Relaxed structures from a DFT study of these cases:
- HfCl4 adsorbed on a full inhibitor layer of 1-hexyne (bound by BuCCH → C6H9* + ½ H2; 6.3 per nm²) on bare Ru(0001)
- the reaction HfCl4 → HfCl3* + Cl* at a full inhibitor layer of 1-hexyne (bound by BuCCH → C6H9* + ½ H2; 6.3 per nm²) on bare Ru(0001)
- HfCl4 adsorbed on a full inhibitor layer of 1-hexyne (bound by BuCCH → C6H9* + ½ H2; 6.3 per nm²), less one molecule per cell, on bare Ru(0001)
- the reaction HfCl4 → HfCl3* + Cl* at a full inhibitor layer of 1-hexyne (bound by BuCCH → C6H9* + ½ H2; 6.3 per nm²), less one molecule per cell, on bare Ru(0001)

They can include metastable forms and reference structures, such as a clean host or a free molecule. Learned potentials proposed many of the starting structures, and made any amorphous part.

A slab (C54Cl4H81HfRu100), relaxed in r2SCAN+rVV10 with the first 50 atoms held:
240
Lattice="13.485 0 0 -6.7425 11.6784 0 0 0 32.5" pbc="T T F"
Ru 0 1.557 6
Ru 2.697 1.557 6
Ru 5.394 1.557 6
Ru 8.091 1.557 6
Ru 10.788 1.557 6
Ru -1.349 3.893 6
Ru 1.348 3.893 6
Ru 4.045 3.893 6
Ru 6.742 3.893 6
Ru 9.439 3.893 6
Ru -2.697 6.229 6
Ru 0 6.229 6
Ru 2.697 6.229 6
Ru 5.394 6.229 6
Ru 8.091 6.229 6
Ru -4.046 8.564 6
Ru -1.349 8.564 6
Ru 1.348 8.564 6
Ru 4.045 8.564 6
Ru 6.742 8.564 6
Ru -5.394 10.9 6
Ru -2.697 10.9 6
Ru 0 10.9 6
Ru 2.697 10.9 6
Ru 5.394 10.9 6
Ru 1.348 0.779 8.126
Ru 4.045 0.779 8.126
Ru 6.742 0.779 8.126
Ru 9.439 0.779 8.126
Ru 12.136 0.779 8.126
Ru 0 3.114 8.126
Ru 2.697 3.114 8.126
Ru 5.394 3.114 8.126
Ru 8.091 3.114 8.126
Ru 10.788 3.114 8.126
Ru -1.349 5.45 8.126
Ru 1.348 5.45 8.126
Ru 4.045 5.45 8.126
Ru 6.742 5.45 8.126
Ru 9.439 5.45 8.126
Ru -2.697 7.786 8.126
Ru 0 7.786 8.126
Ru 2.697 7.786 8.126
Ru 5.394 7.786 8.126
Ru 8.091 7.786 8.126
Ru -4.046 10.121 8.126
Ru -1.349 10.121 8.126
Ru 1.348 10.121 8.126
Ru 4.045 10.121 8.126
Ru 6.742 10.121 8.126
Ru 5.401 1.549 10.223
Ru 2.699 1.566 10.222
Ru 8.083 1.551 10.227
Ru -1.34 3.899 10.221
Ru 1.353 3.888 10.231
Ru 4.042 3.904 10.224
Ru 9.439 3.904 10.22
Ru -2.685 6.227 10.227
Ru 2.698 6.227 10.221
Ru 5.401 6.228 10.222
Ru 8.079 6.226 10.22
Ru -4.044 8.574 10.223
Ru -1.34 8.558 10.225
Ru 1.337 8.565 10.227
Ru 4.053 8.57 10.207
Ru -5.404 10.899 10.229
Ru -2.699 10.905 10.222
Ru 2.696 10.905 10.23
Ru 5.403 10.899 10.202
Ru -0.002 1.56 10.26
Ru 10.796 1.554 10.253
Ru 6.746 3.931 10.272
Ru -0.002 6.248 10.284
Ru 6.746 8.6 10.272
Ru 0.006 10.925 10.285
Ru 4.054 0.726 12.319
Ru 9.406 0.714 12.341
Ru 0.088 3.066 12.346
Ru 2.653 3.109 12.281
Ru 5.362 3.138 12.327
Ru 8.131 3.11 12.342
Ru 10.751 3.068 12.312
Ru 1.418 5.412 12.291
Ru 4.037 5.376 12.33
Ru 9.403 5.412 12.308
Ru -2.684 7.718 12.316
Ru 2.699 7.737 12.296
Ru 5.357 7.8 12.341
Ru 8.123 7.783 12.334
Ru -4.072 10.068 12.339
Ru -1.388 10.117 12.348
Ru 4.077 10.085 12.302
Ru 1.393 0.82 12.352
Ru 12.117 0.896 12.449
Ru -1.372 5.419 12.384
Ru 1.389 10.086 12.381
Ru 6.736 0.667 12.588
Ru 6.762 5.352 12.607
Ru -0.005 7.659 12.562
Ru 6.739 10.027 12.597
C -1.338 3.898 13.615
C 5.25 1.817 13.681
C 8.241 1.78 13.735
C 5.214 6.471 13.713
C -1.514 8.782 13.713
C 5.231 11.124 13.694
C 8.256 6.481 13.753
C 1.508 8.688 13.752
C -5.215 11.188 13.756
C -1.303 2.572 14.01
C 5.144 0.553 14.136
C 5.182 5.193 14.139
C 1.567 7.372 14.07
C -1.541 7.494 14.123
C 8.25 0.499 14.155
C 8.358 5.217 14.183
C -5.21 9.904 14.157
C 5.128 9.875 14.164
H 2.715 5.947 15.1
H 1.009 5.635 15.157
C 1.749 6.445 15.23
H 9.645 3.987 15.279
H -4.373 8.37 15.334
H 12.762 1.108 15.442
C 12.177 2.03 15.414
C 8.669 4.468 15.434
H 3.793 8.839 15.386
C -5.167 9.117 15.421
C 4.867 0.053 15.508
H 7.972 3.632 15.54
H 4.108 4.026 15.532
C 5.071 4.549 15.478
H -2.523 6.209 15.486
C -1.655 6.876 15.474
H 7.4 8.525 15.483
C 4.81 9.244 15.475
H -2.201 10.689 15.48
H 0.737 10.739 15.498
H 2.461 10.893 15.54
C 1.541 11.481 15.474
H 11.142 1.732 15.637
H 5.829 3.763 15.567
H 5.442 8.368 15.643
H -0.798 6.223 15.657
H 2.83 0.706 15.794
H 4.007 1.988 15.868
H 5.788 0.081 16.096
C 3.824 0.957 16.178
H 0.262 3.177 16.34
H -1.313 3.953 16.401
H 6.045 6.208 16.434
H -2.669 8.522 16.427
H -0.934 8.651 16.446
H 4.321 11.119 16.423
H 7.387 1.503 16.458
C -0.808 2.984 16.494
C 5.194 5.547 16.627
H 4.319 6.205 16.642
H 9.253 6.215 16.583
C 1.696 7.079 16.617
C -1.756 7.936 16.57
C 8.177 0.767 16.657
H 9.108 1.343 16.735
C 8.708 5.278 16.732
H 0.813 7.715 16.713
H 2.56 7.737 16.738
C -4.991 9.935 16.696
C 4.885 10.21 16.658
H -5.615 10.834 16.65
H -3.96 10.289 16.763
H 5.919 10.535 16.803
H 7.699 5.563 17.026
H 0.817 5.382 17.594
H 2.561 5.357 17.573
C 3.849 0.9 17.697
H 10.436 4.41 17.66
C 1.699 6.02 17.713
H 9 3.42 17.763
C 9.357 4.453 17.841
H 7.131 8.721 17.822
H 3.293 9.335 17.792
H 1.72 1.224 17.908
H -0.571 1.413 17.947
C -1.05 2.399 17.882
H 6.232 4.201 17.939
C 8.145 9.123 17.937
C 4.344 9.6 17.944
H 0.174 11.238 17.913
C 7.891 0.06 17.976
H 11.36 2.21 17.998
H 2.679 2.702 18.002
C 5.359 4.865 17.979
C -1.736 7.36 17.976
H -4.679 8.25 18.001
H -2.895 11.54 18.046
H 4.786 1.337 18.064
H -2.629 6.749 18.13
H -0.888 6.677 18.078
H 1.884 10.943 18.132
H 4.499 4.213 18.173
H 4.862 8.656 18.152
C 2.658 1.644 18.276
H 6.356 6.541 18.926
H -0.739 9.028 18.937
H -2.496 9.144 18.938
H 3.973 11.49 18.938
H 7.156 1.803 19.042
C -0.564 3.283 19.022
H 0.518 3.429 18.977
H -1.032 4.271 18.981
C -1.661 8.447 19.039
C 5.516 5.866 19.115
C 1.729 6.613 19.115
C 4.46 10.533 19.141
H -5.878 10.834 19.15
C 7.902 1.011 19.165
H 4.617 6.476 19.221
H 2.597 7.265 19.245
C -5.257 9.938 19.22
H 8.877 1.495 19.272
C 9.082 4.96 19.25
H 0.841 7.218 19.309
H 2.619 1.593 19.369
H 9.314 6.023 19.355
H -4.237 10.273 19.419
H 5.504 10.743 19.38
H 8.031 4.831 19.512
H 1.778 5.834 19.879
H -0.799 2.844 19.994
H 9.678 4.417 19.988
H 3.995 10.105 20.032
H 7.683 0.492 20.1
H 5.695 5.372 20.072
H -1.69 8.037 20.05
H 7.892 9.366 20.088
Cl 4.691 0.002 21.055
Cl 3.597 3.639 21.333
Cl 1.063 0.849 21.825
Hf 3.262 1.486 22.089
Cl 3.735 1.454 24.338

A slab (C54Cl4H81HfRu100), relaxed in r2SCAN+rVV10 with the first 50 atoms held:
240
Lattice="13.485 0 0 -6.7425 11.6784 0 0 0 32.5" pbc="T T F"
Ru 0 1.557 6
Ru 2.697 1.557 6
Ru 5.394 1.557 6
Ru 8.091 1.557 6
Ru 10.788 1.557 6
Ru -1.349 3.893 6
Ru 1.348 3.893 6
Ru 4.045 3.893 6
Ru 6.742 3.893 6
Ru 9.439 3.893 6
Ru -2.697 6.229 6
Ru 0 6.229 6
Ru 2.697 6.229 6
Ru 5.394 6.229 6
Ru 8.091 6.229 6
Ru -4.046 8.564 6
Ru -1.349 8.564 6
Ru 1.348 8.564 6
Ru 4.045 8.564 6
Ru 6.742 8.564 6
Ru -5.394 10.9 6
Ru -2.697 10.9 6
Ru 0 10.9 6
Ru 2.697 10.9 6
Ru 5.394 10.9 6
Ru 1.348 0.779 8.126
Ru 4.045 0.779 8.126
Ru 6.742 0.779 8.126
Ru 9.439 0.779 8.126
Ru 12.136 0.779 8.126
Ru 0 3.114 8.126
Ru 2.697 3.114 8.126
Ru 5.394 3.114 8.126
Ru 8.091 3.114 8.126
Ru 10.788 3.114 8.126
Ru -1.349 5.45 8.126
Ru 1.348 5.45 8.126
Ru 4.045 5.45 8.126
Ru 6.742 5.45 8.126
Ru 9.439 5.45 8.126
Ru -2.697 7.786 8.126
Ru 0 7.786 8.126
Ru 2.697 7.786 8.126
Ru 5.394 7.786 8.126
Ru 8.091 7.786 8.126
Ru -4.046 10.121 8.126
Ru -1.349 10.121 8.126
Ru 1.348 10.121 8.126
Ru 4.045 10.121 8.126
Ru 6.742 10.121 8.126
Ru 5.402 1.55 10.224
Ru 2.701 1.565 10.223
Ru 8.083 1.551 10.226
Ru -1.34 3.9 10.221
Ru 1.353 3.888 10.232
Ru 4.042 3.905 10.223
Ru 9.439 3.904 10.22
Ru -2.685 6.228 10.228
Ru 2.7 6.227 10.221
Ru 5.402 6.228 10.223
Ru 8.08 6.227 10.219
Ru -4.043 8.575 10.223
Ru -1.339 8.559 10.226
Ru 1.337 8.566 10.228
Ru 4.054 8.57 10.206
Ru -5.403 10.9 10.229
Ru -2.698 10.906 10.223
Ru 2.697 10.906 10.23
Ru 5.404 10.9 10.202
Ru -0.002 1.561 10.26
Ru 10.796 1.555 10.254
Ru 6.748 3.932 10.271
Ru -0.001 6.249 10.284
Ru 6.747 8.6 10.272
Ru 0.007 10.926 10.285
Ru 4.055 0.727 12.321
Ru 9.405 0.715 12.341
Ru 0.089 3.068 12.346
Ru 2.655 3.111 12.281
Ru 5.364 3.141 12.325
Ru 8.131 3.11 12.342
Ru 10.751 3.07 12.311
Ru 1.42 5.414 12.292
Ru 4.039 5.378 12.332
Ru 9.404 5.411 12.309
Ru -2.684 7.719 12.316
Ru 2.701 7.736 12.296
Ru 5.358 7.801 12.342
Ru 8.125 7.784 12.333
Ru -4.071 10.068 12.34
Ru -1.387 10.118 12.348
Ru 4.078 10.087 12.301
Ru 1.393 0.822 12.352
Ru 12.118 0.897 12.448
Ru -1.372 5.421 12.385
Ru 1.389 10.086 12.38
Ru 6.736 0.668 12.59
Ru 6.764 5.354 12.608
Ru -0.005 7.661 12.56
Ru 6.741 10.028 12.597
C -1.335 3.901 13.615
C 5.25 1.823 13.682
C 8.241 1.78 13.736
C 5.217 6.474 13.714
C 1.507 8.685 13.748
C -1.514 8.783 13.713
C 5.233 11.125 13.694
C 8.259 6.483 13.753
C -5.214 11.191 13.756
C -1.312 2.574 14.008
C 5.145 0.562 14.142
C 5.189 5.196 14.14
C 1.569 7.369 14.066
C -1.54 7.495 14.123
C 8.25 0.497 14.152
C 8.365 5.221 14.185
C -5.21 9.908 14.16
C 5.131 9.876 14.162
H 2.701 5.941 15.114
H 0.992 5.648 15.17
C 1.74 6.451 15.235
H 9.643 3.994 15.297
H -4.38 8.375 15.342
H 12.768 1.124 15.449
C 12.162 2.033 15.413
C 8.664 4.474 15.44
H 3.797 8.835 15.379
C -5.173 9.123 15.426
C 4.869 0.069 15.516
H 7.967 3.637 15.538
H 4.118 4.012 15.519
C 5.073 4.548 15.477
H -2.533 6.209 15.475
C -1.665 6.875 15.473
H 7.393 8.533 15.485
C 4.811 9.243 15.472
H -2.183 10.699 15.494
H 0.732 10.737 15.49
H 2.458 10.876 15.524
C 1.543 11.472 15.466
H 11.132 1.711 15.623
H 5.842 3.774 15.574
H 5.446 8.369 15.642
H -0.81 6.221 15.663
H 2.822 0.698 15.782
H 3.981 1.994 15.862
H 5.787 0.117 16.108
C 3.809 0.962 16.175
H 0.209 3.224 16.347
H -1.388 3.955 16.4
H -2.693 8.51 16.426
H 4.313 11.117 16.42
H 7.407 1.494 16.464
C -0.856 3 16.495
H 6.009 6.22 16.451
H -0.959 8.655 16.453
C 5.165 5.546 16.629
H 4.281 6.191 16.633
H 9.257 6.211 16.599
C 1.688 7.111 16.609
C -1.776 7.933 16.571
H -5.618 10.848 16.645
C 8.19 0.749 16.657
H 9.125 1.316 16.743
C 8.684 5.288 16.735
H 0.809 7.756 16.686
H 2.555 7.769 16.716
C -5 9.945 16.699
C 4.879 10.209 16.656
H -3.968 10.295 16.77
H 5.911 10.536 16.807
H 7.674 5.602 16.995
H 0.801 5.442 17.628
H 2.546 5.419 17.63
C 3.814 0.913 17.695
H 10.352 4.35 17.703
C 1.681 6.085 17.735
H 8.864 3.441 17.81
H 7.111 8.746 17.828
H 3.281 9.332 17.779
H 1.683 1.217 17.855
H -0.591 1.431 17.941
C -1.086 2.408 17.881
C 9.275 4.455 17.87
C 8.127 9.143 17.944
C 4.332 9.594 17.937
H 0.177 11.207 17.888
C 7.894 0.028 17.965
H 11.328 2.202 18.001
H 2.623 2.698 17.994
H 6.211 4.221 17.958
C 5.321 4.864 17.982
C -1.754 7.348 17.973
H -4.703 8.266 18.015
H -2.912 11.554 18.048
H 4.742 1.367 18.069
H -2.627 6.706 18.111
H -0.885 6.694 18.082
H 4.847 8.648 18.145
H 1.885 10.91 18.12
H 4.472 4.191 18.157
C 2.604 1.638 18.265
H 6.254 6.566 18.947
H -0.838 9.055 18.948
H 3.964 11.483 18.933
H 7.142 1.757 19.036
C -0.608 3.297 19.021
H 0.469 3.469 18.958
H -1.101 4.273 18.992
C -1.73 8.429 19.045
H -2.598 9.085 18.953
C 5.431 5.867 19.122
C 1.693 6.73 19.115
C 4.441 10.522 19.139
H -5.898 10.859 19.15
C 7.89 0.968 19.162
H 4.514 6.451 19.213
H 2.573 7.366 19.243
C -5.276 9.964 19.224
H 8.86 1.459 19.284
C 9.012 5.009 19.263
H 0.816 7.363 19.263
H 2.547 1.569 19.352
H 9.328 6.051 19.356
H -4.257 10.305 19.419
H 5.484 10.723 19.389
H 7.949 4.97 19.504
H 1.703 5.981 19.91
H -0.817 2.847 19.994
H 9.545 4.433 20.024
H 3.962 10.094 20.022
H 7.665 0.439 20.089
H 5.609 5.378 20.083
H -1.736 8.007 20.052
H 7.877 9.392 20.093
Cl 4.682 0.191 21.136
Cl 3.249 3.677 21.303
Cl 6.903 3.149 21.91
Hf 4.809 2.235 22.188
Cl 4.395 1.956 24.433

A slab (C54H81Ru100), relaxed in r2SCAN+rVV10 with the first 50 atoms held:
235
Lattice="13.485 0 0 -6.7425 11.6784 0 0 0 27.5" pbc="T T F"
Ru 0 1.557 6
Ru 2.697 1.557 6
Ru 5.394 1.557 6
Ru 8.091 1.557 6
Ru 10.788 1.557 6
Ru -1.349 3.893 6
Ru 1.348 3.893 6
Ru 4.045 3.893 6
Ru 6.742 3.893 6
Ru 9.439 3.893 6
Ru -2.697 6.229 6
Ru 0 6.229 6
Ru 2.697 6.229 6
Ru 5.394 6.229 6
Ru 8.091 6.229 6
Ru -4.046 8.564 6
Ru -1.349 8.564 6
Ru 1.348 8.564 6
Ru 4.045 8.564 6
Ru 6.742 8.564 6
Ru -5.394 10.9 6
Ru -2.697 10.9 6
Ru 0 10.9 6
Ru 2.697 10.9 6
Ru 5.394 10.9 6
Ru 1.348 0.779 8.126
Ru 4.045 0.779 8.126
Ru 6.742 0.779 8.126
Ru 9.439 0.779 8.126
Ru 12.136 0.779 8.126
Ru 0 3.114 8.126
Ru 2.697 3.114 8.126
Ru 5.394 3.114 8.126
Ru 8.091 3.114 8.126
Ru 10.788 3.114 8.126
Ru -1.349 5.45 8.126
Ru 1.348 5.45 8.126
Ru 4.045 5.45 8.126
Ru 6.742 5.45 8.126
Ru 9.439 5.45 8.126
Ru -2.697 7.786 8.126
Ru 0 7.786 8.126
Ru 2.697 7.786 8.126
Ru 5.394 7.786 8.126
Ru 8.091 7.786 8.126
Ru -4.046 10.121 8.126
Ru -1.349 10.121 8.126
Ru 1.348 10.121 8.126
Ru 4.045 10.121 8.126
Ru 6.742 10.121 8.126
Ru 5.402 1.548 10.226
Ru 2.702 1.567 10.223
Ru 8.083 1.551 10.22
Ru 10.799 1.554 10.248
Ru -1.341 3.899 10.222
Ru 1.352 3.887 10.234
Ru 4.043 3.902 10.229
Ru 9.443 3.905 10.217
Ru -2.685 6.227 10.223
Ru 2.697 6.228 10.228
Ru 5.4 6.228 10.221
Ru 8.079 6.225 10.22
Ru -4.043 8.572 10.215
Ru -1.337 8.56 10.22
Ru 1.339 8.561 10.233
Ru 4.051 8.569 10.217
Ru -5.405 10.9 10.221
Ru -2.696 10.907 10.218
Ru 2.704 10.902 10.23
Ru 5.403 10.897 10.214
Ru -0.008 1.561 10.257
Ru 6.738 3.93 10.269
Ru -0.001 6.249 10.285
Ru 6.743 8.599 10.275
Ru 0.009 10.928 10.281
Ru 4.058 0.726 12.324
Ru 9.402 0.723 12.325
Ru 1.39 0.832 12.337
Ru 0.071 3.064 12.346
Ru 2.651 3.11 12.282
Ru 5.36 3.121 12.34
Ru 8.128 3.122 12.321
Ru 10.76 3.063 12.312
Ru 1.414 5.409 12.298
Ru 4.035 5.374 12.335
Ru 9.408 5.409 12.307
Ru -2.678 7.726 12.302
Ru 2.697 7.729 12.32
Ru 5.361 7.784 12.347
Ru 8.127 7.789 12.328
Ru -4.07 10.073 12.314
Ru -1.383 10.119 12.341
Ru 4.08 10.077 12.33
Ru -1.374 5.416 12.377
Ru 1.391 10.097 12.366
Ru 12.114 0.867 12.451
Ru 6.743 0.67 12.599
Ru 6.759 5.353 12.594
Ru -0.02 7.657 12.575
Ru 6.756 10.023 12.603
C -1.338 3.913 13.634
C 5.229 1.796 13.718
C 8.242 1.822 13.718
C 5.226 6.439 13.725
C 8.255 6.49 13.739
C 1.502 8.728 13.738
C -1.518 8.798 13.722
C 5.244 11.097 13.73
C -5.191 11.225 13.739
C -1.322 2.591 14.022
C 5.169 0.523 14.148
C 5.169 5.162 14.144
C 1.528 7.419 14.091
C -1.591 7.52 14.137
C -5.157 9.946 14.15
C 8.29 0.552 14.155
C 8.343 5.218 14.158
C 5.196 9.833 14.174
H 2.271 5.775 15.205
H 4.294 3.655 15.332
C 1.573 6.61 15.343
H 4.462 8.204 15.285
H -0.532 1.223 15.434
C 12.199 2.016 15.412
H 9.658 4.173 15.406
C 5.074 4.416 15.43
C 8.611 4.508 15.438
H -2.934 6.587 15.428
C -1.874 6.864 15.444
H -3.874 8.91 15.435
C 5.123 9.059 15.446
C -4.915 9.253 15.442
H -2.502 10.756 15.372
H 2.824 11.213 15.436
H 8.027 3.585 15.475
H -1.341 5.911 15.517
H 0.595 6.138 15.482
H 7.983 8.331 15.488
C -1.732 11.527 15.465
C 1.797 11.588 15.469
H 11.24 1.514 15.595
H 6 3.847 15.564
H 6.106 8.609 15.618
H 1.174 10.695 15.58
H -0.812 10.981 15.7
H -0.045 3.519 16.327
H 3.655 1.21 16.445
H 9.048 1.71 16.532
C -1.004 3.022 16.522
H -1.768 3.808 16.517
H -2.121 8.699 16.549
C 4.664 0.808 16.604
H 5.338 1.669 16.578
H 3.796 5.667 16.629
H 8.914 6.285 16.628
C 1.934 7.406 16.598
H 3 7.646 16.588
H 1.414 8.37 16.581
H -4.56 11.031 16.607
C 8.37 0.858 16.655
H 7.355 1.273 16.651
C 4.806 5.259 16.675
C 8.369 5.339 16.695
H 5.478 6.123 16.71
C -1.591 7.747 16.658
H -0.531 8.008 16.687
C 4.687 9.826 16.695
H 3.604 9.952 16.675
C -5.167 10.121 16.671
H 7.277 10.458 16.678
H 5.122 10.833 16.703
H 7.313 5.609 16.756
H 4.297 3.535 17.831
H -0.218 1.54 17.863
C -0.97 2.338 17.884
H 8.278 3.6 17.935
H 5.982 3.982 17.928
C 4.966 4.396 17.92
H 9.855 4.351 17.893
C 8.781 4.572 17.944
H 2.075 5.671 17.865
H 0.508 6.427 17.861
C 1.579 6.648 17.87
H -3.088 6.884 17.915
H 4.636 8.076 17.938
H -3.785 9.079 17.924
H -2.632 10.91 17.95
C 4.758 0.114 17.957
C 8.652 0.167 17.982
H -1.549 6.073 18.005
C -2.012 7.065 17.953
H 8.093 8.417 17.968
H 6.155 8.923 17.969
C 5.075 9.079 17.965
C -4.839 9.364 17.951
H 1.304 10.931 18.048
H 2.95 11.517 17.991
H 11.551 1.839 18.057
H -0.965 11.41 18.088
H 0.274 3.811 18.876
H 3.39 1.425 19.019
C -0.676 3.293 19.034
C 4.395 1.009 19.134
H -1.455 4.054 19.123
C 1.939 7.41 19.137
H 1.512 8.417 19.118
C 8.398 1.043 19.201
H 7.377 1.432 19.205
H 5.086 1.85 19.217
H 9.078 1.898 19.216
C 4.694 5.111 19.237
C 8.46 5.292 19.246
H 3.018 7.52 19.241
C -1.674 7.857 19.208
H -2.155 8.838 19.205
C 4.656 9.789 19.245
C -5.123 10.158 19.217
H -4.551 11.088 19.232
H 7.389 5.483 19.33
H 5.246 6.053 19.301
H 8.969 6.256 19.31
H -0.6 8.024 19.291
H 3.57 9.845 19.334
H 7.306 10.423 19.288
H 5.04 10.814 19.268
H 3.636 5.343 19.352
H -0.616 2.767 19.988
H 1.568 6.906 20.032
H 4.423 0.459 20.077
H 8.547 0.485 20.128
H 4.991 4.495 20.089
H 8.76 4.7 20.113
H -1.999 7.331 20.109
H 5.035 9.272 20.13
H -4.86 9.591 20.114

A slab (C54H81Ru100), relaxed in r2SCAN+rVV10 with the first 50 atoms held:
235
Lattice="13.485 0 0 -6.7425 11.6784 0 0 0 27.5" pbc="T T F"
Ru 0 1.557 6
Ru 2.697 1.557 6
Ru 5.394 1.557 6
Ru 8.091 1.557 6
Ru 10.788 1.557 6
Ru -1.349 3.893 6
Ru 1.348 3.893 6
Ru 4.045 3.893 6
Ru 6.742 3.893 6
Ru 9.439 3.893 6
Ru -2.697 6.229 6
Ru 0 6.229 6
Ru 2.697 6.229 6
Ru 5.394 6.229 6
Ru 8.091 6.229 6
Ru -4.046 8.564 6
Ru -1.349 8.564 6
Ru 1.348 8.564 6
Ru 4.045 8.564 6
Ru 6.742 8.564 6
Ru -5.394 10.9 6
Ru -2.697 10.9 6
Ru 0 10.9 6
Ru 2.697 10.9 6
Ru 5.394 10.9 6
Ru 1.348 0.779 8.126
Ru 4.045 0.779 8.126
Ru 6.742 0.779 8.126
Ru 9.439 0.779 8.126
Ru 12.136 0.779 8.126
Ru 0 3.114 8.126
Ru 2.697 3.114 8.126
Ru 5.394 3.114 8.126
Ru 8.091 3.114 8.126
Ru 10.788 3.114 8.126
Ru -1.349 5.45 8.126
Ru 1.348 5.45 8.126
Ru 4.045 5.45 8.126
Ru 6.742 5.45 8.126
Ru 9.439 5.45 8.126
Ru -2.697 7.786 8.126
Ru 0 7.786 8.126
Ru 2.697 7.786 8.126
Ru 5.394 7.786 8.126
Ru 8.091 7.786 8.126
Ru -4.046 10.121 8.126
Ru -1.349 10.121 8.126
Ru 1.348 10.121 8.126
Ru 4.045 10.121 8.126
Ru 6.742 10.121 8.126
Ru 5.402 1.549 10.225
Ru 2.701 1.566 10.222
Ru 8.084 1.551 10.226
Ru -1.339 3.9 10.221
Ru 1.354 3.888 10.231
Ru 4.043 3.904 10.224
Ru 9.44 3.905 10.22
Ru -2.684 6.228 10.229
Ru 2.701 6.228 10.22
Ru 5.403 6.228 10.223
Ru 8.08 6.227 10.22
Ru -4.043 8.575 10.224
Ru -1.339 8.56 10.226
Ru 1.338 8.565 10.227
Ru 4.054 8.57 10.206
Ru -5.403 10.899 10.229
Ru -2.699 10.905 10.224
Ru 2.698 10.905 10.229
Ru 5.404 10.899 10.201
Ru -0.001 1.56 10.261
Ru 10.798 1.555 10.254
Ru 6.749 3.932 10.272
Ru -0.001 6.249 10.283
Ru 6.748 8.6 10.273
Ru 0.008 10.925 10.284
Ru 4.053 0.728 12.322
Ru 9.406 0.715 12.34
Ru 0.093 3.066 12.345
Ru 2.656 3.112 12.281
Ru 5.365 3.137 12.326
Ru 8.132 3.11 12.342
Ru 10.749 3.07 12.31
Ru 1.42 5.414 12.29
Ru 4.039 5.377 12.33
Ru 9.405 5.412 12.309
Ru -2.682 7.718 12.316
Ru 2.701 7.737 12.294
Ru 5.359 7.801 12.34
Ru 8.125 7.784 12.335
Ru -4.071 10.068 12.342
Ru -1.386 10.118 12.349
Ru 4.08 10.087 12.3
Ru 1.395 0.82 12.35
Ru -1.37 5.417 12.385
Ru 1.391 10.087 12.379
Ru 12.118 0.9 12.452
Ru 6.735 0.668 12.591
Ru 6.765 5.354 12.607
Ru -0.004 7.66 12.56
Ru 6.743 10.028 12.6
C -1.334 3.891 13.613
C 5.248 1.82 13.686
C 8.241 1.779 13.734
C 5.215 6.474 13.712
C -1.511 8.782 13.713
C 5.233 11.123 13.694
C 8.258 6.482 13.756
C 1.51 8.689 13.751
C -5.209 11.196 13.761
C -1.302 2.562 14.005
C 5.138 0.559 14.145
C 5.186 5.196 14.138
C 1.57 7.373 14.068
C -1.536 7.494 14.122
C 8.255 0.497 14.153
C 8.361 5.219 14.185
C -5.205 9.916 14.169
C 5.132 9.873 14.162
H 1.017 5.632 15.148
H 2.721 5.949 15.096
C 1.753 6.444 15.225
H 9.646 3.981 15.276
H -4.379 8.377 15.348
H 12.766 1.099 15.437
C 12.184 2.024 15.41
C 8.672 4.467 15.434
H 3.791 8.841 15.38
C -5.164 9.134 15.437
C 4.871 0.047 15.515
H 7.971 3.634 15.541
H 4.112 4.028 15.528
C 5.077 4.549 15.474
H -2.52 6.206 15.479
C -1.651 6.871 15.47
H 7.397 8.552 15.505
C 4.811 9.235 15.468
H -2.223 10.692 15.472
H 0.76 10.73 15.499
H 2.484 10.895 15.527
C 1.559 11.478 15.47
H 11.15 1.73 15.64
H 5.832 3.76 15.559
H 5.435 8.352 15.627
H -0.795 6.216 15.651
H 2.855 0.727 15.895
H 4.053 1.993 15.924
H 5.806 0.035 16.083
C 3.869 0.962 16.235
H 0.279 3.173 16.315
H -1.299 3.942 16.404
H 6.057 6.198 16.443
H -2.663 8.513 16.432
H -0.928 8.644 16.445
H 4.337 11.103 16.44
H 7.4 1.488 16.466
C -0.788 2.975 16.485
C 5.203 5.539 16.629
H 4.33 6.2 16.648
H 9.268 6.208 16.586
C 1.697 7.071 16.615
C -1.749 7.928 16.57
C 8.197 0.757 16.657
H 9.124 1.341 16.731
C 8.719 5.273 16.734
H 0.809 7.7 16.715
H 2.556 7.736 16.737
C -4.972 9.95 16.712
C 4.899 10.189 16.66
H -5.596 10.851 16.677
H -3.941 10.304 16.77
H 5.936 10.508 16.799
H 7.712 5.564 17.032
H 2.577 5.349 17.553
H 0.833 5.361 17.581
H 10.443 4.395 17.661
C 1.711 6.005 17.702
C 3.968 0.894 17.752
H 9.003 3.413 17.764
C 9.364 4.444 17.842
H 3.313 9.308 17.798
H -0.51 1.4 17.921
C -1.004 2.379 17.872
H 6.24 4.185 17.932
H 7.162 8.735 17.854
C 4.368 9.566 17.943
H 0.212 11.211 17.908
C 7.924 0.041 17.973
H 11.41 2.176 18.002
C 5.359 4.839 17.972
C -1.722 7.345 17.973
H -4.648 8.256 17.999
C 8.18 9.133 17.954
H 4.934 1.311 18.064
H 2.799 2.689 18.066
H 4.505 4.173 18.139
H -0.884 6.647 18.062
H -2.623 6.75 18.137
H 4.884 8.618 18.136
H 1.925 10.93 18.12
H -2.772 11.53 18.091
H 1.867 1.203 18.17
C 2.83 1.654 18.419
H 0.565 3.429 18.94
H -0.678 8.986 18.928
H -2.431 9.144 18.944
H 7.195 1.785 19.039
C -0.512 3.261 19.01
H -1.001 4.24 18.989
H 6.338 6.487 18.987
C -1.612 8.427 19.038
H 4.011 11.445 18.963
C 5.486 5.817 19.131
C 1.741 6.584 19.11
C 4.499 10.485 19.15
C 7.93 0.985 19.168
H 4.591 6.435 19.215
H 2.59 7.262 19.235
C -5.195 9.932 19.245
H -5.824 10.824 19.204
H 8.908 1.458 19.29
C 9.091 4.952 19.251
H 0.837 7.159 19.321
H 9.331 6.013 19.356
H -4.173 10.274 19.42
H 5.547 10.69 19.375
H 2.924 1.671 19.507
H 8.039 4.83 19.511
H 1.823 5.8 19.865
H -0.716 2.808 19.983
H 9.682 4.405 19.99
H -1.641 8.015 20.048
H 4.045 10.047 20.041
H 7.695 0.462 20.096
H 5.624 5.301 20.084
H 7.982 9.344 20.112
